Relaxed structures: Fdd2 PtF4(010) on I4/mmm Sr3Ti2O7(001)

3 cells of PtF4(010) on 5 of Sr3Ti2O7(001), with [001] along [1-10]; the film is strained by −0.4% and −0.6% in the plane and +1.3% along its normal. The learned potential PET-MAD placed the film on the substrate, for up to three pairs of terminations. DFT then relaxed up to 6 Å on each side of the interface, with the rest of the substrate held and the rest of the film rigid, and the same atoms of each slab alone.

The interface (96 F, 70 O, 24 Pt, 30 Sr and 20 Ti atoms), relaxed in r2SCAN+rVV10:
240
Lattice="3.896 3.896 0 -11.6881 7.7921 0 0 0 53.76" pbc="T T F"
O -3.9 3.893 7.04
O -0.004 3.893 7.04
O 3.892 3.893 7.04
O -7.796 7.789 7.04
O -3.9 7.789 7.04
Sr -1.94 1.952 7.24
Sr -5.836 5.848 7.24
Sr -1.94 5.848 7.24
Sr -9.732 9.744 7.24
Sr -5.836 9.744 7.24
Ti -3.891 3.898 8.949
Ti 0.005 3.898 8.949
Ti -11.683 7.794 8.949
Ti -7.787 7.794 8.949
Ti -3.891 7.794 8.949
O -0.001 1.946 8.989
O -1.949 3.894 8.988
O 1.947 3.894 8.988
O -7.793 5.842 8.989
O -3.897 5.842 8.989
O -0.001 5.842 8.989
O -9.741 7.79 8.988
O -5.845 7.79 8.988
O -1.949 7.79 8.988
O -7.793 9.738 8.989
Sr -1.943 1.949 10.971
O -3.898 3.894 10.956
O -0.002 3.894 10.956
O 3.894 3.894 10.956
Sr -5.839 5.845 10.971
Sr -1.943 5.845 10.971
O -7.794 7.79 10.956
O -3.898 7.79 10.956
Sr -9.735 9.741 10.971
Sr -5.839 9.741 10.971
Ti 0 0 12.925
O 0 1.948 12.896
O -5.844 3.896 12.896
Ti -3.896 3.896 12.925
O -1.948 3.896 12.896
Ti 0 3.896 12.925
O 1.948 3.896 12.896
O -7.792 5.844 12.896
O -3.896 5.844 12.896
O 0 5.844 12.896
O -9.74 7.792 12.896
Ti -7.792 7.792 12.925
O -5.844 7.792 12.896
Ti -3.896 7.792 12.925
O -7.792 9.74 12.896
Sr -1.948 1.948 14.694
Sr 1.948 1.948 14.694
Sr -5.844 5.844 14.694
Sr -1.948 5.844 14.694
Sr -5.844 9.74 14.694
O 0 0 14.882
O -3.896 3.896 14.882
O 0 3.896 14.882
O -7.792 7.792 14.882
O -3.896 7.792 14.882
O -1.948 1.948 17.169
O 1.948 1.948 17.169
O -5.844 5.844 17.169
O -1.948 5.844 17.169
O -5.844 9.74 17.169
Sr 0 0 17.357
Sr -3.896 3.896 17.357
Sr 0 3.896 17.357
Sr -7.792 7.792 17.357
Sr -3.896 7.792 17.357
Ti -1.948 1.948 19.126
Ti 1.948 1.948 19.126
Ti -5.844 5.844 19.126
Ti -1.948 5.844 19.126
Ti -5.844 9.74 19.126
O 0 1.948 19.155
O -5.844 3.896 19.155
O -1.948 3.896 19.155
O 1.948 3.896 19.155
O -7.792 5.844 19.155
O -3.896 5.844 19.155
O 0 5.844 19.155
O -9.74 7.792 19.155
O -5.844 7.792 19.155
O -7.792 9.74 19.155
O -1.897 1.905 21.055
O 1.922 1.962 21.076
Sr 0.004 3.887 21.139
Sr 3.895 3.894 21.146
O -5.791 5.791 21.09
O -2.006 5.896 21.076
Sr -7.78 7.776 21.13
O -5.84 9.747 21.051
Sr -3.903 3.902 21.161
Sr -3.876 7.77 21.167
O -1.954 3.88 22.906
O -0.001 5.823 22.887
O -7.777 5.829 22.974
O -9.74 7.787 23.006
O -5.828 7.785 22.976
O -7.779 9.728 22.991
O 0.003 1.939 23.135
Ti -1.957 1.952 23.131
O 1.962 3.887 23.081
Ti -9.733 9.73 23.146
Ti -5.831 9.716 23.077
Ti -5.824 5.821 23.211
O -3.878 5.841 23.205
Ti -1.91 5.811 23.206
O -1.93 7.773 23.223
O -2.136 2.042 24.924
Sr -7.821 7.784 24.929
O -5.803 9.738 24.913
O -1.71 5.559 24.985
O -5.99 6.016 25.007
O -9.621 9.695 24.975
Sr 0.104 3.822 25.078
Sr -3.986 7.862 25.119
Sr -7.731 11.6 25.063
Sr -3.814 3.881 25.2
F -0.153 1.887 26.78
F -1.864 7.669 26.805
F -3.803 5.778 26.971
F 1.647 4.113 27.095
F -7.029 8.939 27.056
F -8.921 7.091 27.181
F -2.645 2.955 27.599
F -4.177 8.186 27.809
Pt -1.429 1.591 28.198
Pt -2.848 6.88 28.254
F -9.379 9.497 28.258
Pt -8.046 8.183 28.486
F -1.385 5.529 28.607
F -0.08 0.188 28.743
F -6.583 6.771 28.712
F -0.44 2.93 29.295
F -5.726 4.136 29.506
F -7.008 9.324 29.745
F 1.31 5.147 29.765
F -3.862 6.113 29.761
F -9.097 7.353 29.941
Pt -0.594 4.718 30.326
Pt -5.779 5.99 30.405
Pt -7.13 11.186 30.485
F -2.328 4.348 30.948
F 2.783 3.223 31.083
F -7.507 5.763 31.109
F 0.819 1.35 31.267
F -0.455 6.533 31.311
F -5.602 7.824 31.329
F 0.24 3.924 31.989
F -4.932 5.239 32.045
F -1.653 1.991 32.076
F -2.947 7.181 32.055
F -8.158 8.513 32.08
F -6.285 10.476 32.134
Pt 0.019 2.131 32.907
Pt -1.28 7.326 32.907
Pt -6.474 8.624 32.907
F -0.101 0.447 33.747
F 1.867 2.365 33.74
F -3.328 3.664 33.74
F -1.4 5.642 33.747
F -6.595 6.941 33.747
F -4.626 8.858 33.74
F -0.731 3.013 34.5
F -5.926 4.311 34.5
F 1.201 4.997 34.48
F -3.993 6.296 34.48
F -9.188 7.594 34.48
F -7.224 9.506 34.5
Pt -2.58 2.78 35.332
Pt -3.878 7.975 35.332
Pt -9.073 9.273 35.332
F 0.96 1.347 36.198
F 2.814 3.325 36.163
F -2.381 4.624 36.163
F -7.575 5.922 36.163
F -0.339 6.542 36.198
F -5.534 7.84 36.198
F -1.729 2.026 36.937
F 0.313 3.954 36.898
F -4.882 5.253 36.898
F -3.027 7.22 36.937
F -8.222 8.519 36.937
F -6.181 10.448 36.898
Pt 1.967 4.079 37.769
Pt -3.228 5.378 37.769
Pt -8.422 6.676 37.769
F -0.081 0.417 38.601
F 1.847 2.395 38.608
F -3.348 3.694 38.608
F -1.38 5.612 38.601
F -6.574 6.91 38.601
F -4.647 8.889 38.608
F -0.747 3.049 39.342
F -5.941 4.348 39.342
F -7.24 9.542 39.342
F 1.217 4.961 39.361
F -3.978 6.259 39.361
F -9.172 7.558 39.361
Pt -0.632 4.728 40.193
Pt -5.826 6.027 40.193
Pt -7.125 11.221 40.193
F 2.881 3.293 41.013
F -2.314 4.592 41.013
F -7.508 5.891 41.013
F 0.89 1.351 41.062
F -0.408 6.545 41.062
F -5.603 7.844 41.062
F 0.252 3.962 41.769
F -4.942 5.261 41.769
F -6.241 10.455 41.769
F -1.679 1.962 41.904
F -2.978 7.156 41.904
F -8.173 8.455 41.904
Pt 0.042 2.152 42.643
Pt -5.153 3.451 42.643
Pt -6.452 8.645 42.643
F 1.881 2.48 43.393
F -3.314 3.778 43.393
F -4.613 8.973 43.393
F -0.057 0.495 43.547
F -1.356 5.69 43.547
F -6.55 6.988 43.547
F -0.653 3.131 44.197
F -5.848 4.429 44.197
F -7.146 9.624 44.197
F 1.252 5.226 44.522
F -3.943 6.525 44.522
F -9.138 7.823 44.522
Pt -2.475 3.101 45.089
Pt -3.773 8.296 45.089
Pt -8.968 9.594 45.089
F 1.096 1.948 45.994
F -4.099 3.247 45.994
F -5.398 8.442 45.994
F -1.625 2.59 46.679
F -2.924 7.785 46.679
F -8.118 9.083 46.679

The strained slab of Fdd2 PtF4(010) alone (96 F and 24 Pt atoms), relaxed in r2SCAN+rVV10:
120
Lattice="3.896 3.896 0 -11.6881 7.7921 0 0 0 33.6" pbc="T T F"
F -0.355 2.229 6.993
F -1.654 7.424 6.99
F -6.848 8.723 6.99
F 1.558 4.262 7.379
F -3.637 5.562 7.377
F -8.831 6.86 7.377
F -2.736 2.968 8.067
F -4.037 8.162 8.066
F -9.23 9.462 8.066
Pt -1.452 1.653 8.388
Pt -2.751 6.849 8.386
Pt -7.945 8.148 8.385
F 0.037 0.233 8.74
F -1.263 5.427 8.741
F -6.457 6.728 8.741
F -0.376 2.91 9.591
F -5.572 4.208 9.589
F -6.869 9.402 9.591
F 1.332 4.945 9.96
F -3.863 6.242 9.958
F -9.055 7.542 9.959
Pt -0.579 4.666 10.412
Pt -5.773 5.964 10.411
Pt -7.07 11.159 10.411
F 2.841 3.068 10.989
F -2.356 4.367 10.989
F -7.55 5.664 10.989
F 0.83 1.281 11.275
F -0.47 6.477 11.274
F -5.666 7.775 11.274
F -1.658 1.955 12.094
F 0.213 3.912 12.068
F -4.982 5.21 12.067
F -2.957 7.151 12.093
F -8.151 8.45 12.092
F -6.28 10.405 12.068
Pt 0.026 2.072 12.896
Pt -1.273 7.266 12.896
Pt -6.467 8.565 12.896
F -0.094 0.388 13.735
F 1.874 2.306 13.729
F -3.321 3.604 13.729
F -1.393 5.583 13.735
F -6.588 6.881 13.735
F -4.619 8.799 13.729
F -0.724 2.953 14.488
F -5.919 4.252 14.488
F 1.208 4.938 14.469
F -3.986 6.237 14.469
F -9.181 7.535 14.469
F -7.217 9.447 14.488
Pt -2.573 2.721 15.32
Pt -3.871 7.915 15.32
Pt -9.066 9.214 15.32
F 0.967 1.288 16.187
F 2.821 3.266 16.152
F -2.373 4.564 16.152
F -7.568 5.863 16.152
F -0.332 6.482 16.187
F -5.527 7.781 16.187
F -1.722 1.966 16.925
F 0.32 3.895 16.887
F -4.875 5.194 16.887
F -3.02 7.161 16.925
F -8.215 8.46 16.925
F -6.174 10.388 16.887
Pt 1.974 4.02 17.757
Pt -3.221 5.319 17.757
Pt -8.415 6.617 17.757
F -0.074 0.358 18.59
F 1.854 2.336 18.596
F -3.341 3.635 18.596
F -1.373 5.552 18.59
F -6.567 6.851 18.59
F -4.64 8.829 18.596
F -0.74 2.99 19.33
F -5.934 4.289 19.33
F 1.224 4.901 19.349
F -3.971 6.2 19.349
F -9.165 7.499 19.349
F -7.233 9.483 19.33
Pt -0.625 4.669 20.181
Pt -5.819 5.967 20.181
Pt -7.118 11.162 20.181
F 2.888 3.234 21.002
F -2.307 4.533 21.002
F -7.501 5.832 21.002
F 0.897 1.291 21.051
F -0.401 6.486 21.051
F -5.596 7.785 21.051
F 0.259 3.903 21.757
F -4.935 5.202 21.757
F -6.234 10.396 21.757
F -1.672 1.902 21.892
F -2.971 7.097 21.892
F -8.166 8.396 21.892
Pt 0.049 2.093 22.632
Pt -1.25 7.287 22.632
Pt -6.445 8.586 22.632
F 1.888 2.42 23.381
F -3.307 3.719 23.381
F -4.606 8.914 23.381
F -0.05 0.436 23.535
F -1.348 5.63 23.535
F -6.543 6.929 23.535
F -0.646 3.071 24.186
F -5.841 4.37 24.186
F -7.139 9.565 24.186
F 1.259 5.167 24.511
F -3.936 6.465 24.511
F -9.131 7.764 24.511
Pt -2.468 3.042 25.078
Pt -3.766 8.236 25.078
Pt -8.961 9.535 25.078
F 1.103 1.889 25.983
F -4.092 3.188 25.983
F -5.391 8.383 25.983
F -1.618 2.531 26.668
F -2.917 7.726 26.668
F -8.111 9.024 26.668
